Relaxed surfaces of Ti7TaC8 (Fm-3m)

Miller indices refer to the conventional cell with roughly a = 8.7 Å. A slab's termination, or an adsorbate's site, needn't be the most stable one. Unless it was free, the lattice is the bulk crystal's, which may come from another functional.

A (100) slab (16 C, 2 Ta and 14 Ti atoms), relaxed in RPBE with the first 16 atoms held:
32
Lattice="6.1922 0 0 0 6.1922 0 0 0 21.4784" pbc="T T F"
C 0 0 6.166
C 3.096 0 6.176
C 0 3.096 6.176
C 3.096 3.096 6.165
Ti 1.555 1.555 6.294
Ti 4.638 1.555 6.294
Ti 1.555 4.638 6.294
Ti 4.638 4.638 6.294
Ta 0 0 8.4
Ti 3.096 0 8.4
C 1.556 1.556 8.4
C 4.637 1.556 8.4
Ti 0 3.096 8.4
Ti 3.096 3.096 8.4
C 1.556 4.637 8.4
C 4.637 4.637 8.4
C 0 0 10.598
C 3.096 0 10.586
Ti 1.544 1.544 10.557
Ti 4.648 1.544 10.557
C 0 3.096 10.586
C 3.096 3.096 10.592
Ti 1.544 4.648 10.557
Ti 4.648 4.648 10.557
Ti 0 0 12.683
Ti 3.096 0 12.678
Ti 0 3.096 12.678
Ta 3.096 3.096 12.67
C 1.544 1.544 12.818
C 4.648 1.544 12.818
C 1.544 4.648 12.818
C 4.648 4.648 12.818

A (100) slab (16 C, 2 Ta and 14 Ti atoms), relaxed in RPBE with the first 16 atoms held:
32
Lattice="6.1922 0 0 0 6.1922 0 0 0 21.4784" pbc="T T F"
C 1.545 1.545 6.15
C 4.648 1.545 6.15
C 1.545 4.648 6.15
C 4.648 4.648 6.15
Ti 0 0 6.288
Ti 3.096 0 6.29
Ti 0 3.096 6.29
Ta 3.096 3.096 6.302
C 0 0 8.379
C 3.096 0 8.389
Ti 1.548 1.548 8.389
Ti 4.644 1.548 8.389
C 0 3.096 8.389
C 3.096 3.096 8.4
Ti 1.548 4.644 8.389
Ti 4.644 4.644 8.389
Ta 0 0 10.559
Ti 3.096 0 10.553
C 1.556 1.556 10.572
C 4.636 1.556 10.572
Ti 0 3.096 10.553
Ti 3.096 3.096 10.55
C 1.556 4.636 10.572
C 4.636 4.636 10.572
Ti 1.555 1.555 12.673
Ti 4.637 1.555 12.673
Ti 1.555 4.637 12.673
Ti 4.637 4.637 12.673
C 0 0 12.801
C 3.096 0 12.791
C 0 3.096 12.791
C 3.096 3.096 12.803

A (100) slab with O added as an adsorbate (16 C, 1 O, 2 Ta and 14 Ti atoms), relaxed in RPBE with the first 16 atoms held:
33
Lattice="6.1922 0 0 0 6.1922 0 0 0 21.4784" pbc="T T F"
C 1.545 1.545 6.15
C 4.648 1.545 6.15
C 1.545 4.648 6.15
C 4.648 4.648 6.15
Ti 0 0 6.288
Ti 3.096 0 6.29
Ti 0 3.096 6.29
Ta 3.096 3.096 6.302
C 0 0 8.379
C 3.096 0 8.389
Ti 1.548 1.548 8.389
Ti 4.644 1.548 8.389
C 0 3.096 8.389
C 3.096 3.096 8.4
Ti 1.548 4.644 8.389
Ti 4.644 4.644 8.389
Ti 3.096 0.015 10.531
Ti 0 3.076 10.536
Ti 3.096 3.098 10.546
Ta 0 0.007 10.572
C 1.562 1.564 10.573
C 4.631 1.564 10.573
C 1.556 4.632 10.57
C 4.636 4.632 10.57
Ti 1.585 1.554 12.709
Ti 4.608 1.554 12.709
Ti 1.589 4.691 12.651
Ti 4.603 4.691 12.651
C 3.096 0.03 12.798
C 3.096 3.091 12.802
C 0 6.11 12.752
C 0 3.175 12.952
O 0 2.251 13.953

A (100) slab with O added as an adsorbate (16 C, 1 O, 2 Ta and 14 Ti atoms), relaxed in RPBE with the first 16 atoms held:
33
Lattice="6.1922 0 0 0 6.1922 0 0 0 21.4784" pbc="T T F"
C 0 0 6.166
C 3.096 0 6.176
C 0 3.096 6.176
C 3.096 3.096 6.165
Ti 1.555 1.555 6.294
Ti 4.638 1.555 6.294
Ti 1.555 4.638 6.294
Ti 4.638 4.638 6.294
Ta 0 0 8.4
Ti 3.096 0 8.4
C 1.556 1.556 8.4
C 4.637 1.556 8.4
Ti 0 3.096 8.4
Ti 3.096 3.096 8.4
C 1.556 4.637 8.4
C 4.637 4.637 8.4
Ti 4.669 1.545 10.539
Ti 1.529 4.646 10.539
C 3.102 0.001 10.583
Ti 1.539 1.543 10.57
C 3.099 3.096 10.583
C 6.181 3.099 10.59
Ti 4.647 4.648 10.553
C 6.182 6.186 10.602
Ta 3.046 3.128 12.647
C 1.607 1.537 12.738
Ti 6.184 3.116 12.721
Ti 0.006 6.163 12.725
Ti 3.048 6.171 12.654
C 1.516 4.649 12.825
C 4.644 4.647 12.827
C 4.563 1.548 13.034
O 5.535 1.526 13.993

A (100) slab with O added as an adsorbate (16 C, 1 O, 2 Ta and 14 Ti atoms), relaxed in RPBE with the first 16 atoms held:
33
Lattice="6.1922 0 0 0 6.1922 0 0 0 21.4784" pbc="T T F"
C 1.545 1.545 6.15
C 4.648 1.545 6.15
C 1.545 4.648 6.15
C 4.648 4.648 6.15
Ti 0 0 6.288
Ti 3.096 0 6.29
Ti 0 3.096 6.29
Ta 3.096 3.096 6.302
C 0 0 8.379
C 3.096 0 8.389
Ti 1.548 1.548 8.389
Ti 4.644 1.548 8.389
C 0 3.096 8.389
C 3.096 3.096 8.4
Ti 1.548 4.644 8.389
Ti 4.644 4.644 8.389
Ta 0 0 10.548
Ti 3.096 0 10.525
Ti 3.096 3.096 10.539
C 1.564 1.549 10.572
C 4.629 1.549 10.572
Ti 0 3.096 10.636
C 1.564 4.643 10.572
C 4.629 4.643 10.572
Ti 1.594 1.516 12.667
Ti 4.598 1.516 12.667
C 0 3.096 12.7
Ti 1.594 4.676 12.667
Ti 4.598 4.676 12.667
C 0 0 12.82
C 3.096 0 12.752
C 3.096 3.096 12.825
O 0 3.096 14.022

A (100) slab with H added as an adsorbate (16 C, 1 H, 2 Ta and 14 Ti atoms), relaxed in RPBE with the first 16 atoms held:
33
Lattice="6.1922 0 0 0 6.1922 0 0 0 21.4784" pbc="T T F"
C 1.545 1.545 6.15
C 4.648 1.545 6.15
C 1.545 4.648 6.15
C 4.648 4.648 6.15
Ti 0 0 6.288
Ti 3.096 0 6.29
Ti 0 3.096 6.29
Ta 3.096 3.096 6.302
C 0 0 8.379
C 3.096 0 8.389
Ti 1.548 1.548 8.389
Ti 4.644 1.548 8.389
C 0 3.096 8.389
C 3.096 3.096 8.4
Ti 1.548 4.644 8.389
Ti 4.644 4.644 8.389
Ti 3.096 0.001 10.525
Ti 3.096 3.097 10.546
Ta 0 0.001 10.553
C 1.555 1.56 10.578
C 4.638 1.56 10.578
Ti 0 3.097 10.551
C 1.554 4.634 10.578
C 4.638 4.634 10.578
Ti 1.583 1.529 12.656
Ti 4.61 1.529 12.656
Ti 1.583 4.665 12.656
Ti 4.61 4.665 12.656
C 0 0.002 12.797
C 3.096 0.001 12.794
C 3.096 3.098 12.797
C 0 3.098 12.859
H 0 3.081 13.983

A (100) slab with H added as an adsorbate (16 C, 1 H, 2 Ta and 14 Ti atoms), relaxed in RPBE with the first 16 atoms held:
33
Lattice="6.1922 0 0 0 6.1922 0 0 0 21.4784" pbc="T T F"
C 0 0 6.166
C 3.096 0 6.176
C 0 3.096 6.176
C 3.096 3.096 6.165
Ti 1.555 1.555 6.294
Ti 4.638 1.555 6.294
Ti 1.555 4.638 6.294
Ti 4.638 4.638 6.294
Ta 0 0 8.4
Ti 3.096 0 8.4
C 1.556 1.556 8.4
C 4.637 1.556 8.4
Ti 0 3.096 8.4
Ti 3.096 3.096 8.4
C 1.556 4.637 8.4
C 4.637 4.637 8.4
Ti 1.544 4.648 10.534
C 3.096 0.005 10.593
C 6.19 0.003 10.601
Ti 1.544 1.547 10.551
Ti 4.653 1.539 10.553
C 3.097 3.095 10.597
C 6.187 3.096 10.593
Ti 4.646 4.648 10.551
Ti 0.015 3.131 12.658
Ta 3.066 3.128 12.66
Ti 0.021 6.173 12.662
Ti 3.062 6.178 12.657
C 1.538 1.555 12.814
C 1.534 4.66 12.82
C 4.64 4.656 12.813
C 4.638 1.557 12.903
H 4.861 1.281 13.974

A (100) slab with OH added as an adsorbate (16 C, 1 H, 1 O, 2 Ta and 14 Ti atoms), relaxed in RPBE with the first 16 atoms held:
34
Lattice="6.1922 0 0 0 6.1922 0 0 0 21.4784" pbc="T T F"
C 0 0 6.166
C 3.096 0 6.176
C 0 3.096 6.176
C 3.096 3.096 6.165
Ti 1.555 1.555 6.294
Ti 4.638 1.555 6.294
Ti 1.555 4.638 6.294
Ti 4.638 4.638 6.294
Ta 0 0 8.4
Ti 3.096 0 8.4
C 1.556 1.556 8.4
C 4.637 1.556 8.4
Ti 0 3.096 8.4
Ti 3.096 3.096 8.4
C 1.556 4.637 8.4
C 4.637 4.637 8.4
C 0 0 10.577
C 3.096 0 10.585
Ti 1.567 1.567 10.573
Ti 4.621 1.571 10.574
C 0 3.097 10.585
C 3.097 3.095 10.575
Ti 1.568 4.625 10.57
Ti 4.625 4.626 10.573
Ti -0.001 0.001 12.654
Ti 0.002 3.097 12.664
Ti 3.096 6.191 12.664
C 1.528 1.527 12.792
C 4.661 1.532 12.81
C 1.537 4.655 12.804
C 4.666 4.665 12.792
Ta 3.094 3.098 13.012
O 3.089 3.104 14.971
H 3.649 2.552 15.532

A (100) slab with OH added as an adsorbate (16 C, 1 H, 1 O, 2 Ta and 14 Ti atoms), relaxed in RPBE with the first 16 atoms held:
34
Lattice="6.1922 0 0 0 6.1922 0 0 0 21.4784" pbc="T T F"
C 0 0 6.166
C 3.096 0 6.176
C 0 3.096 6.176
C 3.096 3.096 6.165
Ti 1.555 1.555 6.294
Ti 4.638 1.555 6.294
Ti 1.555 4.638 6.294
Ti 4.638 4.638 6.294
Ta 0 0 8.4
Ti 3.096 0 8.4
C 1.556 1.556 8.4
C 4.637 1.556 8.4
Ti 0 3.096 8.4
Ti 3.096 3.096 8.4
C 1.556 4.637 8.4
C 4.637 4.637 8.4
C 3.096 -0.001 10.59
C 6.192 0.001 10.573
Ti 1.529 1.528 10.575
Ti 4.666 1.526 10.574
C 0.001 3.096 10.59
C 3.097 3.095 10.574
Ti 1.529 4.663 10.571
Ti 4.664 4.663 10.575
Ti 0.002 3.097 12.674
Ta 3.097 3.095 12.658
Ti 3.095 6.19 12.674
C 1.562 1.562 12.806
C 4.634 1.558 12.821
C 1.556 4.636 12.811
C 4.63 4.63 12.806
Ti 0.001 6.191 13.074
O 6.187 0.005 14.939
H 5.637 0.555 15.513
